Relaxed structures: P6/mmm ScB2(10-11) on P-4m2 AlInP2(100) [zincblende (110)]

6 cells of ScB2(10-11) on 4 of AlInP2(100), with [1-210] along [021]; the film is strained by +4.3% and +3.8% in the plane and −1.0% along its normal. The learned potential PET-MAD placed the film on the substrate, for up to three pairs of terminations. DFT then relaxed up to 6 Å on each side of the interface, with the rest of the substrate held and the rest of the film rigid, and the same atoms of each slab alone.

The interface (20 Al, 72 B, 20 In, 40 P and 36 Sc atoms), relaxed in r2SCAN+rVV10:
188
Lattice="7.9992 5.688 0 -7.9992 5.688 0 0 0 44.8" pbc="T T F"
P -2.005 3.938 6.885
P 1.995 3.938 6.885
P -2.005 9.625 6.885
P 1.995 9.625 6.885
In -4.005 5.266 7.468
In -0.006 5.266 7.468
In 3.994 5.266 7.468
In -0.006 10.954 7.468
P 0 1.528 9.023
Al -1.999 2.82 8.974
Al 2.001 2.82 8.974
P -4 7.216 9.023
P 0 7.216 9.023
P 3.999 7.216 9.023
Al -1.999 8.508 8.974
Al 2.001 8.508 8.974
P -1.998 4.105 11.016
P 2.001 4.105 11.016
P -1.998 9.793 11.016
P 2.001 9.793 11.016
In -3.997 5.67 11.064
In 0.002 5.67 11.064
In 4.002 5.67 11.064
In 0.002 11.358 11.064
P 0 1.55 13.032
Al -2 2.844 13.032
Al 2 2.844 13.032
P -4 7.238 13.032
P 0 7.238 13.032
P 4 7.238 13.032
Al -2 8.532 13.032
Al 2 8.532 13.032
In 0 0 15.031
P -2 4.138 15.031
P 2 4.138 15.031
In -4 5.688 15.031
In 0 5.688 15.031
In 4 5.688 15.031
P -2 9.826 15.031
P 2 9.826 15.031
P 0 1.55 17.031
Al -2 2.844 17.031
Al 2 2.844 17.031
P -4 7.238 17.031
P 0 7.238 17.031
P 4 7.238 17.031
Al -2 8.532 17.031
Al 2 8.532 17.031
In 0 0 19.031
P -2 4.138 19.031
P 2 4.138 19.031
In -4 5.688 19.031
In 0 5.688 19.031
In 4 5.688 19.031
P -2 9.826 19.031
P 2 9.826 19.031
Al -1.931 2.821 21.015
P -3.987 7.29 20.96
Al -1.964 8.49 20.989
Al 2.026 8.505 20.981
P 0.045 1.524 21.051
Al 2.007 2.886 21.092
P 0.05 7.209 21.081
P 4.03 7.221 21.064
In -3.797 5.61 22.797
P -5.9 4.219 22.86
P -1.748 4.184 22.927
P -1.993 9.766 22.972
In -0.005 11.305 23.011
In 4.003 5.639 23.062
In 0.171 5.82 23.231
P 2.014 4.016 23.252
Al 2.443 8.717 24.823
P -3.872 6.841 24.926
P 4.324 7.412 24.937
Al 1.979 2.237 25.016
Al -2.751 8.906 25.009
Al -1.87 3.249 25.091
P -0.283 1.164 25.189
P 0.487 7.392 25.29
B 3.663 8.342 26.838
B -1.557 4.54 26.904
B 7.844 5.716 26.904
B 1.085 6.49 26.928
B 5.087 3.774 26.998
B 2.427 1.948 27.121
Sc -4.126 5.392 27.11
Sc 5.255 6.328 27.134
Sc -1.482 7.248 27.119
Sc 2.603 4.436 27.191
Sc -0.026 2.627 27.288
Sc 1.165 9.241 27.256
B -1.241 9.98 27.541
B -2.61 3.253 27.588
B 0.072 5.133 27.559
B -6.551 6.171 27.621
B 2.656 7.046 27.62
B -3.944 8.088 27.698
B -0.589 8.986 28.934
B -1.955 2.302 28.97
B 0.755 4.23 28.992
B -5.894 5.166 28.967
B 3.391 6.118 28.966
B -3.253 7.064 28.963
Sc 4.921 4.029 29.342
Sc -1.77 4.929 29.277
Sc 7.576 5.917 29.328
Sc 0.871 6.826 29.335
Sc 3.566 8.722 29.298
Sc 2.242 2.105 29.412
B -0.267 2.801 29.714
B 2.405 4.712 29.705
B -4.248 5.646 29.69
B 5.066 6.592 29.673
B -1.589 7.539 29.661
B 1.077 9.451 29.702
B 0.387 1.865 31.113
B 3.07 3.785 31.119
B -3.593 4.714 31.098
B 5.734 5.665 31.107
B -0.931 6.609 31.094
B 1.73 8.51 31.102
Sc -2.117 2.587 31.448
Sc -6.091 5.425 31.446
Sc 3.236 6.382 31.446
Sc -3.425 7.322 31.448
Sc -0.772 9.223 31.445
Sc 0.567 4.487 31.451
B -0.596 0.448 31.818
B 2.071 2.344 31.818
B -4.595 3.292 31.818
B 4.737 4.24 31.818
B -1.929 5.188 31.818
B 0.738 7.084 31.818
B -1.268 4.25 33.232
B 1.398 6.146 33.232
B -5.268 7.095 33.232
B 4.065 8.043 33.232
B -2.601 8.991 33.232
B 0.065 10.886 33.232
Sc 0.223 2.128 33.593
Sc 2.889 4.024 33.593
Sc -3.777 4.972 33.593
Sc 5.556 5.92 33.593
Sc -1.11 6.868 33.593
Sc 1.556 8.764 33.593
B -2.269 2.83 33.943
B 0.398 4.726 33.943
B -6.269 5.675 33.943
B 3.064 6.623 33.943
B -3.602 7.571 33.943
B -0.936 9.466 33.943
B -1.622 1.911 35.379
B 1.044 3.807 35.379
B -5.622 4.755 35.379
B 3.711 5.703 35.379
B -2.955 6.651 35.379
B -0.289 8.547 35.379
Sc -1.46 4.523 35.667
Sc 1.206 6.419 35.667
Sc -5.46 7.367 35.667
Sc 3.872 8.315 35.667
Sc -2.793 9.263 35.667
Sc -0.127 11.159 35.667
B 0.028 2.411 36.093
B 2.695 4.307 36.093
B -3.971 5.255 36.093
B 5.361 6.203 36.093
B -1.305 7.151 36.093
B 1.362 9.047 36.093
B 0.727 1.419 37.546
B 3.393 3.315 37.546
B -3.273 4.263 37.546
B 6.059 5.211 37.546
B -0.607 6.159 37.546
B 2.06 8.055 37.546
Sc -1.797 2.162 37.868
Sc 0.87 4.058 37.868
Sc -5.796 5.006 37.868
Sc 3.536 5.954 37.868
Sc -3.13 6.902 37.868
Sc -0.463 8.798 37.868
B 2.384 1.91 37.985
B 5.05 3.806 37.985
B -1.616 4.754 37.985
B 7.716 5.702 37.985
B 1.05 6.65 37.985
B 3.717 8.546 37.985

The strained slab of P6/mmm ScB2(10-11) alone (72 B and 36 Sc atoms), relaxed in r2SCAN+rVV10:
108
Lattice="7.9992 5.688 0 -7.9992 5.688 0 0 0 24" pbc="T T F"
B 2.476 1.825 6.536
B 5.142 3.721 6.536
B -1.524 4.668 6.536
B 7.808 5.616 6.536
B 1.143 6.565 6.536
B 3.809 8.46 6.536
Sc -0.016 2.523 6.645
Sc 2.65 4.419 6.645
Sc -4.016 5.367 6.646
Sc 5.317 6.315 6.645
Sc -1.349 7.263 6.646
Sc 1.317 9.159 6.646
B -2.536 3.269 6.988
B 0.131 5.165 6.988
B -6.536 6.112 6.989
B 2.797 7.061 6.989
B -3.869 8.009 6.988
B -1.202 9.904 6.989
B -1.837 2.274 8.427
B 0.829 4.17 8.427
B -5.837 5.118 8.427
B 3.496 6.066 8.427
B -3.171 7.014 8.427
B -0.504 8.909 8.427
Sc 2.3 2.075 8.844
Sc 4.967 3.972 8.843
Sc -1.699 4.92 8.843
Sc 7.633 5.867 8.843
Sc 0.967 6.815 8.843
Sc 3.634 8.711 8.843
B -0.197 2.779 9.146
B 2.469 4.675 9.146
B -4.196 5.623 9.146
B 5.136 6.571 9.146
B -1.53 7.519 9.146
B 1.136 9.415 9.146
B 0.459 1.85 10.574
B 3.125 3.746 10.574
B -3.541 4.694 10.574
B 5.792 5.642 10.574
B -0.874 6.59 10.574
B 1.792 8.486 10.574
Sc -2.046 2.566 10.908
Sc 0.621 4.462 10.908
Sc -6.045 5.41 10.908
Sc 3.287 6.358 10.908
Sc -3.379 7.306 10.908
Sc -0.713 9.202 10.908
B -0.548 0.44 11.295
B 2.118 2.336 11.295
B -4.548 3.283 11.295
B 4.785 4.231 11.295
B -1.881 5.179 11.295
B 0.785 7.075 11.295
B -1.221 4.242 12.708
B 1.446 6.138 12.708
B -5.22 7.086 12.708
B 4.112 8.034 12.708
B -2.554 8.982 12.708
B 0.113 10.878 12.708
Sc 0.27 2.119 13.069
Sc 2.937 4.015 13.069
Sc -3.729 4.963 13.069
Sc 5.603 5.911 13.069
Sc -1.063 6.859 13.069
Sc 1.604 8.755 13.069
B -2.221 2.822 13.42
B 0.445 4.718 13.42
B -6.221 5.666 13.42
B 3.111 6.614 13.42
B -3.555 7.562 13.42
B -0.888 9.458 13.42
B -1.575 1.902 14.856
B 1.092 3.798 14.856
B -5.574 4.746 14.856
B 3.758 5.694 14.856
B -2.908 6.642 14.856
B -0.242 8.538 14.856
Sc -1.413 4.514 15.143
Sc 1.254 6.41 15.143
Sc -5.412 7.358 15.143
Sc 3.92 8.306 15.143
Sc -2.746 9.254 15.143
Sc -0.08 11.15 15.143
B 0.076 2.402 15.569
B 2.742 4.298 15.569
B -3.924 5.246 15.569
B 5.409 6.194 15.569
B -1.257 7.142 15.569
B 1.409 9.038 15.569
B 0.774 1.41 17.023
B 3.44 3.306 17.023
B -3.226 4.254 17.023
B 6.107 5.202 17.023
B -0.559 6.15 17.023
B 2.107 8.046 17.023
Sc -1.749 2.153 17.344
Sc 0.917 4.049 17.344
Sc -5.749 4.997 17.344
Sc 3.584 5.945 17.344
Sc -3.082 6.893 17.344
Sc -0.416 8.789 17.344
B 2.431 1.901 17.462
B 5.098 3.797 17.462
B -1.569 4.745 17.462
B 7.764 5.693 17.462
B 1.098 6.641 17.462
B 3.764 8.537 17.462

The interface (20 Al, 72 B, 20 In, 40 P and 36 Sc atoms), relaxed in r2SCAN+rVV10:
188
Lattice="7.9992 5.688 0 -7.9992 5.688 0 0 0 44.8" pbc="T T F"
P -0.003 1.447 6.746
P -4.002 7.135 6.746
P -0.003 7.135 6.746
P 3.997 7.135 6.746
Al -2.002 2.474 7.421
Al 1.998 2.474 7.421
Al -2.002 8.162 7.421
Al 1.998 8.162 7.421
In 0.002 0.021 8.871
In -3.998 5.709 8.871
In 0.002 5.709 8.871
In 4.001 5.709 8.871
P -2 4.163 9.039
P 2 4.163 9.039
P -2 9.851 9.039
P 2 9.851 9.039
P 0.001 1.526 10.958
Al -1.998 2.829 11.016
Al 2.001 2.829 11.016
P -3.999 7.214 10.958
P 0.001 7.214 10.958
P 4.001 7.214 10.958
Al -1.998 8.517 11.016
Al 2.001 8.517 11.016
In 0 0 12.987
P -2 4.138 12.987
P 2 4.138 12.987
In -4 5.688 12.987
In 0 5.688 12.987
In 4 5.688 12.987
P -2 9.826 12.987
P 2 9.826 12.987
P 0 1.55 14.987
Al -2 2.844 14.987
Al 2 2.844 14.987
P -4 7.238 14.987
P 0 7.238 14.987
P 4 7.238 14.987
Al -2 8.532 14.987
Al 2 8.532 14.987
In 0 0 16.987
P -2 4.138 16.987
P 2 4.138 16.987
In -4 5.688 16.987
In 0 5.688 16.987
In 4 5.688 16.987
P -2 9.826 16.987
P 2 9.826 16.987
P 0 1.55 18.987
Al -2 2.844 18.987
Al 2 2.844 18.987
P -4 7.238 18.987
P 0 7.238 18.987
P 4 7.238 18.987
Al -2 8.532 18.987
Al 2 8.532 18.987
P -2.034 4.197 20.909
In 0.043 5.59 20.91
P -2.021 9.879 20.918
In -7.963 5.687 21.002
In 3.956 5.706 20.986
P 2.008 9.816 21.018
P 2.041 4.071 21.065
In -4.048 5.758 21.06
Al -1.925 2.854 22.832
P -0.018 7.201 22.825
Al -1.999 8.496 22.82
P 4.011 7.348 22.908
P 0.095 1.611 22.966
Al 1.929 8.524 23.027
Al 2.071 2.975 23.233
P -4.019 7.185 23.197
P -1.939 9.718 24.765
P -1.872 3.904 24.877
In 4.387 5.857 24.873
In -4.101 5.213 24.962
In -0.626 6.184 24.981
In -0.185 0.257 25.06
P 1.584 9.573 25.165
P 2.16 4.506 25.259
B 2.795 3.769 27
B 1.631 8.616 26.962
B 0.208 1.809 27.099
B 5.353 5.796 27.129
B -1.148 6.679 27.126
Sc -2.361 2.653 27.19
Sc 0.274 4.475 27.236
B -3.794 4.855 27.232
Sc -1.028 9.279 27.18
Sc -6.261 5.527 27.321
Sc 2.938 6.463 27.324
Sc -3.634 7.4 27.251
B 1.815 2.376 27.654
B -4.785 3.416 27.72
B 4.423 4.361 27.702
B 7.12 6.204 27.663
B 0.51 7.198 27.653
B -2.185 5.317 27.784
B 1.167 6.226 29.033
B -2.857 9.067 29.036
B -0.199 10.93 29.049
B -1.509 4.311 29.077
B -5.492 7.16 29.075
B 3.841 8.123 29.079
Sc -0.024 2.189 29.411
Sc 2.611 4.075 29.407
Sc -1.336 6.967 29.433
Sc 1.321 8.86 29.398
Sc -4.019 5.06 29.509
Sc 5.304 6 29.451
B -2.508 2.908 29.794
B 0.157 4.793 29.767
B -6.513 5.737 29.784
B 2.821 6.705 29.792
B -3.846 7.649 29.778
B -1.188 9.539 29.762
B -1.847 1.972 31.2
B 0.82 3.863 31.194
B -5.867 4.805 31.201
B 3.468 5.762 31.202
B -3.182 6.727 31.206
B -0.519 8.609 31.195
Sc 2.308 1.742 31.537
Sc 4.98 3.635 31.535
Sc -1.68 4.578 31.541
Sc 7.632 5.532 31.529
Sc 0.974 6.48 31.536
Sc 3.648 8.367 31.546
B -0.185 2.445 31.913
B 2.482 4.341 31.913
B -4.184 5.289 31.913
B 5.148 6.237 31.913
B -1.518 7.185 31.913
B 1.149 9.081 31.913
B 0.476 1.507 33.326
B 3.143 3.403 33.326
B -3.523 4.351 33.326
B 5.809 5.299 33.326
B -0.857 6.247 33.326
B 1.809 8.143 33.326
Sc -2.033 2.228 33.687
Sc 0.634 4.125 33.687
Sc -6.032 5.072 33.687
Sc 3.3 6.021 33.687
Sc -3.366 6.968 33.687
Sc -0.699 8.864 33.687
B 2.142 1.983 34.037
B 4.808 3.879 34.037
B -1.858 4.827 34.037
B 7.475 5.775 34.037
B 0.808 6.723 34.037
B 3.475 8.619 34.037
B -1.211 3.907 35.474
B 1.455 5.803 35.474
B -5.211 6.751 35.474
B 4.122 7.699 35.474
B -2.544 8.647 35.474
B 0.122 10.543 35.474
Sc 0.284 1.78 35.761
Sc 2.95 3.676 35.761
Sc -3.716 4.623 35.761
Sc 5.617 5.572 35.761
Sc -1.049 6.519 35.761
Sc 1.617 8.415 35.761
B -2.227 2.511 36.187
B 0.439 4.407 36.187
B -6.227 5.355 36.187
B 3.106 6.303 36.187
B -3.56 7.251 36.187
B -0.894 9.147 36.187
B -1.529 1.52 37.64
B 1.137 3.416 37.64
B -5.528 4.363 37.64
B 3.804 5.311 37.64
B -2.862 6.259 37.64
B -0.196 8.155 37.64
Sc -1.385 4.158 37.962
Sc 1.281 6.054 37.962
Sc -5.385 7.002 37.962
Sc 3.947 7.95 37.962
Sc -2.719 8.898 37.962
Sc -0.052 10.794 37.962
B 0.128 2.011 38.079
B 2.795 3.907 38.079
B -3.871 4.855 38.079
B 5.461 5.803 38.079
B -1.205 6.751 38.079
B 1.461 8.646 38.079
